Relaxed structures: Pmc21 AlGaN2(010) [wurtzite (10-10)] on Pmn21 Cu2CdSiS4(110)

4 cells of AlGaN2(010) on 1 of Cu2CdSiS4(110), with [100] along [001]; the film is strained by −0.9% and −2.4% in the plane and +1.2% along its normal. The learned potential PET-MAD placed the film on the substrate, for up to three pairs of terminations. DFT then relaxed up to 6 Å on each side of the interface, with the rest of the substrate held and the rest of the film rigid, and the same atoms of each slab alone.

The interface (32 Al, 10 Cd, 20 Cu, 32 Ga, 64 N, 40 S and 10 Si atoms), relaxed in r2SCAN+rVV10:
208
Lattice="6.2235 0 0 0 9.9296 0 0 0 60.48" pbc="T T F"
S 3.618 6.314 7.577
S 0.896 8.89 8.07
Cd 5.972 6.706 8.209
Cu 3 8.234 8.536
S 3.854 3.045 8.687
Si 3.15 4.959 9.17
S 0.994 4.838 9.288
Cu 5.929 3.002 9.377
S 4.173 9.624 9.802
Si 0.084 9.465 9.95
S 0.939 1.444 10.341
Cu 3.241 1.719 10.411
S 3.93 5.658 11.075
Cu 6.219 5.879 11.085
Cd 3.143 8.039 11.549
S 0.591 8.066 11.514
Cd 0.011 2.332 12.54
S 3.712 2.282 12.565
Cu 3.109 4.461 12.867
S 0.84 4.693 12.921
Cu 6.221 8.81 13.594
S 3.952 8.902 13.815
Si 3.154 0.931 14.129
S 1.022 0.811 14.271
S 4.133 5.447 14.659
Si 0.042 5.327 14.801
S 0.84 7.286 15.115
Cu 3.109 7.378 15.336
S 3.952 1.565 16.009
Cu 6.221 1.798 16.063
Cd 3.13 3.945 16.434
S 0.595 3.991 16.38
Cd 0.018 8.098 17.393
S 3.707 8.053 17.447
Cu 3.109 0.317 17.764
S 0.84 0.549 17.817
Cu 6.221 4.666 18.491
S 3.952 4.758 18.711
Si 3.154 6.716 19.026
S 1.022 6.597 19.167
S 4.133 1.303 19.556
Si 0.042 1.183 19.697
S 0.84 3.142 20.012
Cu 3.109 3.233 20.233
S 3.952 7.35 20.906
Cu 6.221 7.583 20.959
Cd 3.13 9.73 21.33
S 0.595 9.776 21.276
S 3.707 3.908 22.343
Cd 0.018 3.954 22.289
Cu 3.109 6.102 22.66
S 0.84 6.334 22.714
Cu 6.221 0.522 23.387
S 3.952 0.613 23.608
Si 3.154 2.572 23.922
S 1.022 2.452 24.064
S 4.133 7.088 24.453
Si 0.042 6.968 24.594
S 0.84 8.927 24.908
Cu 3.109 9.019 25.129
S 3.952 3.206 25.802
Cu 6.221 3.439 25.856
Cd 3.08 5.55 26.171
S 0.567 5.666 26.192
Cd 0.023 9.623 27.221
S 3.704 9.679 27.287
S 0.813 2.118 27.51
Cu 3.092 1.996 27.593
Cu 0.01 6.464 28.315
S 3.961 6.25 28.408
Si 3.213 8.173 28.747
S 1.092 8.339 29.178
Si 0.159 3.111 29.282
S 4.172 2.988 29.385
S 1.032 4.917 29.638
S 4.273 8.612 30.551
Cd 3.397 1.075 30.878
S 0.791 1.865 30.881
Cu 3.405 4.426 30.93
Cu 0.391 9.504 31.045
Ga 0.399 3.216 32.849
N 3.463 5.035 32.779
Ga 3.504 8.226 32.835
N 0.361 5.06 32.906
N 3.461 0.197 32.954
Ga 0.378 8.05 33.031
N 0.365 9.908 32.994
Ga 3.485 3.188 33.094
Al 1.913 5.583 33.668
Al 5.032 5.58 33.662
Al 1.9 0.642 33.8
Al 5.046 0.641 33.775
N 1.903 2.506 33.849
N 5.086 2.504 33.801
N 2.006 7.458 33.757
N 4.984 7.455 33.78
N 1.939 5.019 35.514
N 5.017 5.009 35.508
N 1.924 0.021 35.569
N 5.034 0.03 35.555
Al 1.918 3.158 35.61
Al 5.055 3.15 35.592
Al 1.945 8.086 35.581
Al 5.028 8.091 35.582
N 0.373 7.543 36.447
Ga 0.367 0.64 36.503
Ga 3.481 0.651 36.499
N 0.371 2.581 36.479
N 3.488 2.589 36.465
Ga 0.365 5.604 36.465
Ga 3.482 5.608 36.487
N 3.486 7.544 36.474
Ga 0.37 3.133 38.327
Ga 3.482 3.133 38.327
Ga 0.37 8.097 38.327
Ga 3.482 8.097 38.327
N 0.37 0.106 38.354
N 3.482 0.106 38.354
N 0.37 5.071 38.354
N 3.482 5.071 38.354
Al 1.927 0.66 39.247
Al 5.038 0.66 39.247
Al 1.927 5.625 39.247
Al 5.038 5.625 39.247
N 1.926 2.533 39.293
N 5.037 2.533 39.293
N 1.926 7.498 39.293
N 5.037 7.498 39.293
N 1.926 0.049 41.022
N 5.038 0.049 41.022
N 1.926 5.014 41.022
N 5.038 5.014 41.022
Al 1.926 3.141 41.068
Al 5.037 3.141 41.068
Al 1.926 8.106 41.068
Al 5.037 8.106 41.068
Ga 0.371 0.649 41.989
Ga 3.482 0.649 41.989
N 0.37 2.587 41.962
N 3.481 2.587 41.962
Ga 0.371 5.614 41.989
Ga 3.482 5.614 41.989
N 0.37 7.552 41.962
N 3.481 7.552 41.962
Ga 0.37 3.133 43.825
Ga 3.482 3.133 43.825
Ga 0.37 8.097 43.825
Ga 3.482 8.097 43.825
N 0.37 0.106 43.853
N 3.482 0.106 43.853
N 0.37 5.071 43.853
N 3.482 5.071 43.853
Al 1.927 0.66 44.746
Al 5.038 0.66 44.746
Al 1.927 5.625 44.746
Al 5.038 5.625 44.746
N 1.926 2.533 44.792
N 5.037 2.533 44.792
N 1.926 7.498 44.792
N 5.037 7.498 44.792
N 1.926 0.049 46.521
N 5.038 0.049 46.521
N 1.926 5.014 46.521
N 5.038 5.014 46.521
Al 1.926 3.141 46.567
Al 5.037 3.141 46.567
Al 1.926 8.106 46.567
Al 5.037 8.106 46.567
Ga 0.371 0.649 47.488
Ga 3.482 0.649 47.488
N 0.37 2.587 47.461
N 3.481 2.587 47.461
Ga 0.371 5.614 47.488
Ga 3.482 5.614 47.488
N 0.37 7.552 47.461
N 3.481 7.552 47.461
N 0.368 0.098 49.346
N 3.48 0.098 49.346
Ga 0.369 3.118 49.334
Ga 3.481 3.118 49.334
N 0.368 5.063 49.346
N 3.48 5.063 49.346
Ga 0.369 8.083 49.334
Ga 3.481 8.083 49.334
Al 1.925 0.665 50.196
Al 5.037 0.665 50.196
Al 1.925 5.63 50.196
Al 5.037 5.63 50.196
N 1.924 2.527 50.294
N 5.036 2.527 50.294
N 1.924 7.492 50.294
N 5.036 7.492 50.294
N 1.923 0.03 52.011
N 5.035 0.03 52.011
N 1.923 4.995 52.011
N 5.035 4.995 52.011
Al 1.926 3.132 52.136
Al 5.038 3.132 52.136
Al 1.926 8.096 52.136
Al 5.038 8.096 52.136
Ga 0.367 0.82 52.711
Ga 3.479 0.82 52.711
Ga 0.367 5.785 52.711
Ga 3.479 5.785 52.711
N 0.369 2.609 52.94
N 3.481 2.609 52.94
N 0.369 7.573 52.94
N 3.481 7.573 52.94

The strained slab of Pmc21 AlGaN2(010) [wurtzite (10-10)] alone (32 Al, 32 Ga and 64 N atoms), relaxed in r2SCAN+rVV10:
128
Lattice="6.2235 0 0 0 9.9296 0 0 0 33.6" pbc="T T F"
N 0.364 0.101 6.768
N 3.476 0.101 6.768
N 0.364 5.065 6.768
N 3.476 5.065 6.768
Ga 0.364 3.277 6.98
Ga 3.476 3.277 6.98
Ga 0.364 8.242 6.98
Ga 3.476 8.242 6.98
Al 1.92 0.629 7.566
Al 5.032 0.629 7.566
Al 1.92 5.594 7.566
Al 5.032 5.594 7.566
N 1.92 2.492 7.694
N 5.032 2.493 7.694
N 1.92 7.457 7.694
N 5.032 7.457 7.694
N 1.92 0.034 9.417
N 5.032 0.034 9.418
N 1.92 4.998 9.417
N 5.032 4.998 9.417
Al 1.92 3.137 9.504
Al 5.032 3.137 9.504
Al 1.92 8.101 9.504
Al 5.032 8.101 9.504
Ga 0.364 0.631 10.37
Ga 3.476 0.631 10.37
N 0.364 2.573 10.362
N 3.476 2.573 10.362
Ga 0.364 5.596 10.37
Ga 3.476 5.596 10.37
N 0.364 7.538 10.362
N 3.476 7.538 10.362
N 0.364 0.099 12.247
N 3.476 0.099 12.247
Ga 0.364 3.126 12.219
Ga 3.476 3.126 12.219
N 0.364 5.064 12.247
N 3.476 5.064 12.247
Ga 0.364 8.09 12.219
Ga 3.476 8.09 12.219
Al 1.92 0.653 13.14
Al 5.032 0.653 13.14
Al 1.92 5.618 13.14
Al 5.032 5.618 13.14
N 1.919 2.526 13.185
N 5.031 2.526 13.185
N 1.919 7.491 13.185
N 5.031 7.491 13.185
N 1.92 0.042 14.914
N 5.032 0.042 14.914
N 1.92 5.007 14.914
N 5.032 5.007 14.914
Al 1.919 3.134 14.961
Al 5.031 3.134 14.961
Al 1.919 8.099 14.961
Al 5.031 8.099 14.961
Ga 0.364 0.642 15.881
Ga 3.476 0.642 15.881
N 0.363 2.58 15.854
N 3.475 2.58 15.854
Ga 0.364 5.607 15.881
Ga 3.476 5.607 15.881
N 0.363 7.545 15.854
N 3.475 7.545 15.854
N 0.364 0.099 17.746
N 3.476 0.099 17.746
Ga 0.364 3.126 17.718
Ga 3.476 3.126 17.718
N 0.364 5.064 17.746
N 3.476 5.064 17.746
Ga 0.364 8.09 17.718
Ga 3.476 8.09 17.718
Al 1.92 0.653 18.639
Al 5.032 0.653 18.639
Al 1.92 5.618 18.639
Al 5.032 5.618 18.639
N 1.919 2.526 18.684
N 5.031 2.526 18.684
N 1.919 7.491 18.684
N 5.031 7.491 18.684
N 1.92 0.042 20.413
N 5.032 0.042 20.413
N 1.92 5.007 20.413
N 5.032 5.007 20.413
Al 1.919 3.134 20.459
Al 5.031 3.134 20.459
Al 1.919 8.099 20.459
Al 5.031 8.099 20.459
Ga 0.364 0.642 21.38
Ga 3.476 0.642 21.38
N 0.363 2.58 21.353
N 3.475 2.58 21.353
Ga 0.364 5.607 21.38
Ga 3.476 5.607 21.38
N 0.363 7.545 21.353
N 3.475 7.545 21.353
N 0.362 0.091 23.238
N 3.474 0.091 23.238
Ga 0.363 3.111 23.226
Ga 3.474 3.111 23.226
N 0.362 5.056 23.238
N 3.474 5.056 23.238
Ga 0.363 8.076 23.226
Ga 3.474 8.076 23.226
Al 1.918 0.658 24.088
Al 5.03 0.658 24.088
Al 1.918 5.623 24.088
Al 5.03 5.623 24.088
N 1.918 2.52 24.186
N 5.03 2.52 24.186
N 1.918 7.485 24.186
N 5.03 7.485 24.186
N 1.917 0.023 25.903
N 5.029 0.023 25.903
N 1.917 4.988 25.903
N 5.029 4.988 25.903
Al 1.92 3.124 26.029
Al 5.032 3.124 26.029
Al 1.92 8.089 26.029
Al 5.032 8.089 26.029
Ga 0.361 0.813 26.604
Ga 3.473 0.813 26.604
Ga 0.361 5.778 26.604
Ga 3.473 5.778 26.604
N 0.363 2.602 26.832
N 3.475 2.602 26.832
N 0.363 7.566 26.832
N 3.475 7.566 26.832
